Relaxed crystal structures

SrLa2MnS5 (I4/mcm), relaxed in r2SCAN:
{"group": "I4/mcm", "cell": {"a": 7.953, "c": 13.673}, "sites": [["Sr", "4a", 0, 0, 0.25], ["La", "8h", 0.1613, 0.6613, 0], ["Mn", "4b", 0, 0.5, 0.25], ["S", "4c", 0, 0, 0], ["S", "16l", 0.155, 0.655, 0.6379]]}

CsMnVS4 (I-4), relaxed in r2SCAN:
{"group": "I-4", "cell": {"a": 8.354, "c": 5.742}, "sites": [["Cs", "2a", 0, 0, 0], ["Mn", "2c", 0, 0.5, 0.25], ["V", "2d", 0, 0.5, 0.75], ["S", "8g", 0.1832, 0.6009, 0.9714]]}

CsMnTaS4 (I-4), relaxed in r2SCAN:
{"group": "I-4", "cell": {"a": 8.526, "c": 5.985}, "sites": [["Cs", "2a", 0, 0, 0], ["Mn", "2c", 0, 0.5, 0.25], ["Ta", "2d", 0, 0.5, 0.75], ["S", "8g", 0.1821, 0.6088, 0.9828]]}

Cs2MnS4 (Iba2), relaxed in r2SCAN:
{"group": "Iba2", "cell": {"a": 8.555, "b": 14.077, "c": 7.232}, "sites": [["Cs", "8c", 0.3488, 0.1602, 0.344], ["Mn", "4a", 0, 0, 0.2729], ["S", "8c", 0.2412, 0.0883, 0.8719], ["S", "8c", 0.0445, 0.1256, 0.0368]]}

BaY2MnS5 (I4/mcm), relaxed in r2SCAN:
{"group": "I4/mcm", "cell": {"a": 7.72, "c": 13.652}, "sites": [["Ba", "4a", 0, 0, 0.25], ["Y", "8h", 0.162, 0.662, 0], ["Mn", "4b", 0, 0.5, 0.25], ["S", "4c", 0, 0, 0], ["S", "16l", 0.1507, 0.6507, 0.6294]]}

K4MnPtS4 (C2/c), relaxed in r2SCAN:
{"group": "C2/c", "cell": {"a": 15.011, "b": 6.38, "c": 12.211, "beta": 120.71}, "sites": [["K", "8f", 0.1174, 0.1679, 0.5236], ["K", "8f", 0.1364, 0.4432, 0.2307], ["Mn", "4e", 0, 0.8508, 0.25], ["Pt", "4c", 0.25, 0.25, 0], ["S", "8f", 0.0794, 0.3423, 0.9478], ["S", "8f", 0.1733, 0.021, 0.8186]]}

BaMnS4 (I-42d), relaxed in r2SCAN:
{"group": "I-42d", "cell": {"a": 8.781, "c": 8.434}, "sites": [["Mn", "4a", 0, 0, 0], ["Ba", "4b", 0, 0, 0.5], ["S", "16e", 0.1727, 0.1359, 0.1618]]}

NaLa2MnS5 (I4/mcm), relaxed in r2SCAN:
{"group": "I4/mcm", "cell": {"a": 8.001, "c": 13.564}, "sites": [["Na", "4a", 0, 0, 0.25], ["La", "8h", 0.1633, 0.6633, 0], ["Mn", "4b", 0, 0.5, 0.25], ["S", "4c", 0, 0, 0], ["S", "16l", 0.1452, 0.6452, 0.6354]]}

MnRu2S6 (Pnnm), relaxed in r2SCAN:
{"group": "Pnnm", "cell": {"a": 4.603, "b": 5.618, "c": 10.454}, "sites": [["Mn", "2a", 0, 0, 0], ["Ru", "4e", 0, 0, 0.3312], ["S", "4g", 0.1931, 0.3747, 0], ["S", "8h", 0.1972, 0.3811, 0.3369]]}
